Relaxed crystal structures

Ag4Ru4O13 (P2/c), relaxed in r2SCAN:
{"group": "P2/c", "cell": {"a": 7.105, "b": 10.147, "c": 7.141, "beta": 90.6}, "sites": [["Ag", "2a", 0, 0, 0], ["Ag", "2b", 0.5, 0.5, 0], ["Ag", "4g", 0.2447, 0.2464, 0.2478], ["Ru", "2c", 0, 0.5, 0], ["Ru", "2d", 0.5, 0, 0], ["Ru", "4g", 0.2513, 0.2526, 0.7471], ["O", "2e", 0, 0.0999, 0.25], ["O", "2e", 0, 0.4496, 0.25], ["O", "2e", 0, 0.7984, 0.25], ["O", "2f", 0.5, 0.0746, 0.25], ["O", "2f", 0.5, 0.6696, 0.25], ["O", "4g", 0.2018, 0.3737, 0.5452], ["O", "4g", 0.206, 0.3738, 0.9594], ["O", "4g", 0.2849, 0.1177, 0.5488], ["O", "4g", 0.3272, 0.1293, 0.9277]]}

Ag4Ru4O13 (R-3m), relaxed in r2SCAN:
{"group": "R-3m", "cell": {"a": 7.168, "c": 34.863}, "sites": [["Ag", "3a", 0, 0, 0], ["Ag", "3b", 0, 0, 0.5], ["Ag", "18h", 0.1657, 0.8343, 0.0828], ["Ru", "6c", 0, 0, 0.2501], ["Ru", "9e", 0.5, 0, 0], ["Ru", "9d", 0.5, 0, 0.5], ["O", "6c", 0, 0, 0.0588], ["O", "18h", 0.8754, 0.1246, 0.2185], ["O", "18h", 0.87, 0.13, 0.7198], ["O", "18h", 0.1325, 0.8675, 0.1519], ["O", "18h", 0.1293, 0.8707, 0.6542]]}

Ag8Ru8O27 (C222), relaxed in r2SCAN:
{"group": "C222", "cell": {"a": 10.044, "b": 10.114, "c": 10.145}, "sites": [["Ag", "8l", 0.1254, 0.1255, 0.8832], ["Ag", "8l", 0.1304, 0.371, 0.6291], ["Ru", "8l", 0.1246, 0.1261, 0.3761], ["Ru", "8l", 0.1247, 0.3758, 0.1271], ["O", "2a", 0, 0, 0], ["O", "4e", 0.2961, 0, 0], ["O", "4f", 0.2059, 0, 0.5], ["O", "4g", 0, 0.3198, 0], ["O", "4h", 0, 0.2035, 0.5], ["O", "4i", 0, 0, 0.325], ["O", "4j", 0, 0.5, 0.2013], ["O", "4k", 0.25, 0.25, 0.0652], ["O", "4k", 0.25, 0.25, 0.4434], ["O", "4k", 0.25, 0.25, 0.7764], ["O", "8l", 0.0458, 0.2461, 0.2468], ["O", "8l", 0.2494, 0.4377, 0.2516]]}
